Relaxed crystal structures

UIr2Ge2 (P4/nmm), relaxed in PBE:
{"group": "P4/nmm", "origin": 2, "cell": {"a": 4.198, "c": 10.199}, "sites": [["U", "2c", 0.25, 0.25, 0.2524], ["Ir", "2a", 0.75, 0.25, 0], ["Ir", "2c", 0.25, 0.25, 0.6308], ["Ge", "2b", 0.75, 0.25, 0.5], ["Ge", "2c", 0.25, 0.25, 0.8667]]}

UIrSn (P-62m), relaxed in PBE:
{"group": "P-62m", "cell": {"a": 7.368, "c": 4.073}, "sites": [["U", "3g", 0.5832, 0, 0.5], ["Sn", "3f", 0.253, 0, 0], ["Ir", "2c", "1/3", "2/3", 0], ["Ir", "1b", 0, 0, 0.5]]}

UIrSi3 (I4mm), relaxed in PBE:
{"group": "I4mm", "cell": {"a": 4.162, "c": 9.808}, "sites": [["U", "2a", 0, 0, 0], ["Ir", "2a", 0, 0, 0.655], ["Si", "2a", 0, 0, 0.4155], ["Si", "4b", 0, 0.5, 0.2692]]}

UIrS3 (Pnma), relaxed in PBE:
{"group": "Pnma", "cell": {"a": 7.111, "b": 8.499, "c": 6.061}, "sites": [["U", "4c", 0.3746, 0.25, 0.0716], ["Ir", "4a", 0, 0, 0], ["S", "4c", 0.0565, 0.25, 0.8357], ["S", "8d", 0.1788, 0.0518, 0.3435]]}

UIr2Zn3 (P6/mmm), relaxed in PBE:
{"group": "P6/mmm", "cell": {"a": 5.122, "c": 4.415}, "sites": [["U", "1a", 0, 0, 0], ["Ir", "2c", "1/3", "2/3", 0], ["Zn", "3g", 0.5, 0, 0.5]]}

UIrGe2 (Immm), relaxed in PBE:
{"group": "Immm", "cell": {"a": 4.321, "b": 8.782, "c": 16.173}, "sites": [["U", "4i", 0, 0, 0.2049], ["U", "4g", 0, 0.2432, 0], ["Ir", "8l", 0, 0.2504, 0.3542], ["Ge", "8l", 0, 0.3465, 0.1995], ["Ge", "4i", 0, 0, 0.4248], ["Ge", "4j", 0.5, 0, 0.0751]]}

U2Ir2SnGe3 (Immm), relaxed in PBE:
{"group": "Immm", "cell": {"a": 4.233, "b": 9.1, "c": 16.704}, "sites": [["U", "4i", 0, 0, 0.2067], ["U", "4g", 0, 0.2278, 0], ["Ir", "8l", 0, 0.2635, 0.3531], ["Ge", "8l", 0, 0.3409, 0.2013], ["Sn", "4i", 0, 0, 0.4183], ["Ge", "4j", 0.5, 0, 0.074]]}

ThUIr2Ge4 (Immm), relaxed in PBE:
{"group": "Immm", "cell": {"a": 4.383, "b": 8.903, "c": 16.258}, "sites": [["Th", "4i", 0, 0, 0.2062], ["U", "4g", 0, 0.2445, 0], ["Ir", "8l", 0, 0.2498, 0.3558], ["Ge", "8l", 0, 0.3456, 0.1964], ["Ge", "4i", 0, 0, 0.425], ["Ge", "4j", 0.5, 0, 0.0741]]}

UIr2As2 (P4/nmm), relaxed in PBE:
{"group": "P4/nmm", "origin": 2, "cell": {"a": 4.217, "c": 10.193}, "sites": [["U", "2c", 0.25, 0.25, 0.252], ["Ir", "2a", 0.75, 0.25, 0], ["Ir", "2c", 0.25, 0.25, 0.6256], ["As", "2b", 0.75, 0.25, 0.5], ["As", "2c", 0.25, 0.25, 0.8612]]}

UIrSn2 (C2/m), relaxed in PBE:
{"group": "C2/m", "cell": {"a": 16.925, "b": 9.535, "c": 4.741, "beta": 99.32}, "sites": [["U", "4g", 0, 0.2025, 0], ["U", "4i", 0.2113, 0, 0.1316], ["Ir", "8j", 0.142, 0.2424, 0.763], ["Sn", "4i", 0.084, 0, 0.5319], ["Sn", "4i", 0.4322, 0, 0.2629], ["Sn", "8j", 0.1921, 0.3393, 0.2868]]}

U2Ir2Ge3Sb (Immm), relaxed in PBE:
{"group": "Immm", "cell": {"a": 4.247, "b": 8.853, "c": 17.158}, "sites": [["U", "4i", 0, 0, 0.2004], ["U", "4g", 0, 0.2326, 0], ["Ir", "8l", 0, 0.2614, 0.3496], ["Ge", "8l", 0, 0.3439, 0.2043], ["Sb", "4i", 0, 0, 0.4196], ["Ge", "4j", 0.5, 0, 0.0726]]}
